Relaxed surfaces of Gd3Ni8Sn4 (P63mc)

Miller indices refer to the conventional cell with roughly a = 8.9 Å, c = 7.5 Å. A slab's termination, or an adsorbate's site, needn't be the most stable one. Unless it was free, the lattice is the bulk crystal's, which may come from another functional.

A (10-10) slab (12 Gd, 32 Ni and 16 Sn atoms, net moment 88.2 μB), relaxed in r2SCAN:
60
Lattice="7.4799 0 0 0 8.8441 0 0 0 30.2682" pbc="T T F"
Gd 3.641 1.87 8.001
Gd 3.641 6.974 8.001
Sn 1.09 0 8.684
Sn 2.087 4.422 8.73
Ni 5.702 0 8.845
Ni 4.784 4.422 8.979
Ni 7.313 4.422 9.808
Sn 6.115 2.253 9.867
Sn 6.115 6.592 9.867
Ni 1.301 2.228 10.081
Ni 1.301 6.617 10.081
Ni 3.617 3.012 10.555
Ni 3.617 5.832 10.555
Gd 3.766 0 10.897
Ni 1.705 4.422 11.322
Ni 5.402 4.422 11.323
Gd 7.473 0 11.741
Ni 7.319 3.057 12.072
Ni 7.319 5.788 12.072
Ni 4.999 2.254 12.545
Ni 4.999 6.59 12.545
Sn 2.221 2.207 12.593
Sn 2.221 6.637 12.593
Ni 3.605 4.422 12.889
Ni 1.26 4.422 13.815
Ni 2.306 0 13.865
Sn 5.072 0 13.86
Sn 6.001 4.422 13.86
Gd 0.027 1.833 14.931
Gd 0.027 7.011 14.931
Gd 3.767 2.589 15.337
Gd 3.767 6.255 15.337
Sn 2.261 0 16.409
Sn 1.332 4.422 16.409
Ni 6.046 4.422 16.403
Ni 5 0 16.453
Ni 7.345 0 17.38
Ni 1.259 2.168 17.723
Sn 5.961 2.215 17.675
Sn 5.961 6.629 17.675
Ni 1.259 6.676 17.723
Ni 3.579 1.366 18.196
Ni 3.579 7.479 18.196
Gd 3.733 4.422 18.527
Ni 1.662 0 18.945
Ni 5.445 0 18.946
Gd 0.026 4.422 19.371
Ni 7.357 1.41 19.713
Ni 7.357 7.434 19.713
Ni 5.041 2.194 20.187
Ni 5.041 6.65 20.187
Sn 2.375 2.17 20.402
Sn 2.375 6.675 20.402
Ni 3.573 0 20.46
Ni 1.044 0 21.289
Ni 1.962 4.422 21.423
Sn 5.826 0 21.538
Sn 4.83 4.422 21.584
Gd 7.381 2.552 22.267
Gd 7.381 6.292 22.267

A (11-20) slab (18 Gd, 48 Ni and 24 Sn atoms, net moment 132 μB), relaxed in r2SCAN:
90
Lattice="7.4799 0 0 0 15.3184 0 0 0 28.6484" pbc="T T F"
Sn 2.26 1.089 7.573
Sn 6 14.23 7.573
Ni 4.864 1.262 7.956
Ni 1.124 14.057 7.956
Gd 3.662 3.807 8.275
Gd 7.402 11.511 8.275
Ni 7.402 0.778 8.606
Ni 3.662 14.541 8.606
Sn 6.164 2.653 9.727
Sn 2.424 12.666 9.727
Sn 1.129 5.129 9.76
Sn 4.869 10.189 9.76
Ni 5.49 0.004 9.943
Ni 1.371 2.522 9.916
Ni 5.801 5.178 9.934
Ni 2.061 10.14 9.934
Ni 5.111 12.796 9.916
Ni 1.75 15.314 9.943
Ni 3.663 1.584 9.974
Gd 3.648 7.259 10.017
Gd 7.387 8.059 10.017
Ni 7.403 13.734 9.974
Ni 7.377 0.808 11.236
Ni 3.637 14.51 11.236
Gd 3.728 4.034 11.703
Gd 7.468 11.284 11.703
Sn 2.273 1.257 12.135
Ni 5.052 1.279 12.074
Ni 1.152 6.397 12.124
Ni 4.892 8.921 12.124
Ni 1.312 14.039 12.074
Sn 6.013 14.061 12.135
Sn 5.895 6.369 12.16
Sn 2.155 8.949 12.16
Gd 0.01 3.592 12.458
Gd 3.75 11.727 12.458
Ni 3.491 6.865 12.93
Ni 7.231 8.453 12.93
Gd 0.055 0.446 14.324
Ni 2.3 2.558 14.324
Sn 5.061 2.571 14.324
Sn 2.185 5.101 14.324
Ni 4.889 5.158 14.324
Ni 7.262 6.059 14.324
Ni 1.561 7.644 14.324
Ni 5.301 7.674 14.324
Ni 3.522 9.259 14.324
Ni 1.15 10.161 14.324
Sn 5.925 10.217 14.324
Sn 1.321 12.748 14.324
Ni 6.04 12.76 14.324
Gd 3.795 14.872 14.324
Ni 3.491 6.865 15.718
Ni 7.231 8.453 15.718
Gd 0.01 3.592 16.19
Gd 3.75 11.727 16.19
Sn 2.273 1.257 16.513
Ni 1.152 6.397 16.524
Sn 5.895 6.369 16.488
Sn 2.155 8.949 16.488
Ni 4.892 8.921 16.524
Sn 6.013 14.061 16.513
Ni 5.052 1.279 16.574
Ni 1.312 14.039 16.574
Gd 3.728 4.034 16.946
Gd 7.468 11.284 16.946
Ni 7.377 0.808 17.413
Ni 3.637 14.51 17.413
Gd 3.648 7.259 18.632
Gd 7.387 8.059 18.632
Ni 5.49 0.004 18.705
Ni 3.663 1.584 18.674
Ni 1.371 2.522 18.733
Ni 5.801 5.178 18.714
Ni 2.061 10.14 18.714
Ni 5.111 12.796 18.733
Ni 7.403 13.734 18.674
Ni 1.75 15.314 18.705
Sn 6.164 2.653 18.921
Sn 1.129 5.129 18.888
Sn 4.869 10.189 18.888
Sn 2.424 12.666 18.921
Ni 7.402 0.778 20.042
Ni 3.662 14.541 20.042
Gd 3.662 3.807 20.374
Gd 7.402 11.511 20.374
Ni 4.864 1.262 20.692
Ni 1.124 14.057 20.692
Sn 2.26 1.089 21.075
Sn 6 14.23 21.075

A (10-11) slab (12 Gd, 32 Ni and 16 Sn atoms, net moment 95.9 μB), relaxed in r2SCAN with the first 24 atoms held:
60
Lattice="8.8441 0 0 4.422 10.7057 0 0 0 25.4552" pbc="T T F"
Sn 4.422 3.122 11.046
Ni 2.251 1.494 11.241
Ni 6.593 1.494 11.241
Sn 4.422 6.925 11.288
Gd 7.006 4.944 11.395
Gd 10.683 4.944 11.395
Gd 4.422 10.143 11.545
Ni 7.477 9.765 11.672
Ni 10.211 9.765 11.672
Sn 8.844 7.56 11.94
Ni 4.422 0.887 12.414
Ni 4.422 5.004 13.041
Ni 3.055 2.802 13.244
Ni 5.789 2.802 13.244
Gd 8.844 2.666 13.62
Sn 2.21 0.381 13.723
Sn 6.634 0.381 13.723
Ni 8.844 5.796 13.786
Gd 6.261 7.865 13.77
Gd 11.428 7.865 13.77
Ni 8.844 9.51 13.869
Sn 2.21 4.821 14.614
Sn 6.634 4.821 14.614
Ni 4.422 10.235 14.678
Ni 8.844 10.312 7.848
Ni 7.596 8.14 8.015
Ni 10.092 8.14 8.015
Sn 6.719 5.771 8.226
Sn 10.97 5.771 8.226
Gd 4.422 7.983 8.314
Gd 2.467 2.625 8.584
Gd 6.378 2.625 8.584
Ni 8.844 4.353 8.884
Ni 8.844 0.618 8.95
Sn 6.635 10.223 9.148
Sn 11.053 10.223 9.148
Ni 4.422 5.034 9.311
Ni 8.844 6.655 9.502
Ni 8.844 8.992 9.814
Ni 4.422 0.786 9.974
Ni 6.666 7.758 10.325
Ni 11.022 7.758 10.325
Sn 8.844 2.52 10.547
Ni 4.422 1.054 14.985
Ni 4.422 3.464 15.092
Ni 4.422 5.969 15.357
Ni 2.247 2.339 15.668
Ni 6.597 2.339 15.668
Sn 8.844 7.754 15.919
Ni 6.535 6.698 16.434
Ni 11.153 6.698 16.434
Sn 4.422 8.365 16.459
Sn 8.844 1.465 16.623
Gd 6.982 10.256 16.677
Gd 10.706 10.256 16.677
Gd 8.844 4.685 16.851
Ni 3.165 4.379 16.955
Ni 5.679 4.379 16.955
Sn 4.422 2.124 17.399
Ni 4.422 6.19 17.684

A (0001) slab (12 Gd, 32 Ni and 16 Sn atoms, net moment 86.5 μB), relaxed in r2SCAN with the first 23 atoms held:
60
Lattice="8.8441 0 0 -4.422 7.6592 0 0 0 29.0789" pbc="T T F"
Gd 4.422 0.43 11.603
Gd 2.584 3.615 11.603
Gd 6.261 3.615 11.603
Ni 0 2.507 12.823
Ni -2.251 6.406 12.823
Ni 2.251 6.406 12.823
Sn 0 5.106 12.911
Ni 0 0 13.238
Sn 2.212 1.277 13.821
Sn 6.632 1.277 13.821
Sn 4.422 5.105 13.821
Ni 4.422 2.553 13.909
Ni 0 1.579 15.17
Ni -3.055 6.87 15.17
Ni 3.055 6.87 15.17
Gd -1.838 4.045 15.343
Gd 1.838 4.045 15.343
Gd 0 7.229 15.343
Ni 2.171 1.253 16.563
Ni 6.673 1.253 16.563
Ni 4.422 5.152 16.563
Sn 4.422 2.553 16.651
Ni 0 0 16.978
Ni 0 1.461 7.723
Ni -3.157 6.929 7.723
Ni 3.157 6.929 7.723
Gd -1.889 4.015 7.913
Gd 1.889 4.015 7.913
Gd 0 7.288 7.913
Ni 2.148 1.24 9.025
Ni 6.696 1.24 9.025
Ni 4.422 5.178 9.025
Sn 4.422 2.553 9.103
Ni 0 0 9.522
Ni 0 5.106 9.986
Sn 0 2.555 10.098
Sn -2.21 6.382 10.098
Sn 2.21 6.382 10.098
Ni 1.381 0.797 11.433
Ni 7.463 0.797 11.433
Ni 4.422 6.065 11.433
Sn 0 2.561 17.54
Ni 0 5.106 17.482
Sn -2.204 6.379 17.54
Sn 2.204 6.379 17.54
Ni 1.348 0.779 18.914
Ni 7.496 0.779 18.914
Ni 4.422 6.102 18.914
Gd 4.422 0.413 19.156
Gd 2.568 3.623 19.156
Gd 6.276 3.623 19.156
Ni 0 2.462 20.175
Ni -2.29 6.428 20.175
Ni 2.29 6.428 20.175
Sn 0 5.106 20.433
Ni 0 0 20.804
Ni 4.422 2.553 21.072
Sn 2.157 1.245 21.333
Sn 6.687 1.245 21.333
Sn 4.422 5.169 21.333
